Relaxed crystal structures

La2InO2 (I4/mmm), relaxed in PBEsol:
{"group": "I4/mmm", "cell": {"a": 4.07, "c": 13.825}, "sites": [["La", "4e", 0, 0, 0.3359], ["In", "2a", 0, 0, 0], ["O", "4d", 0, 0.5, 0.25]]}
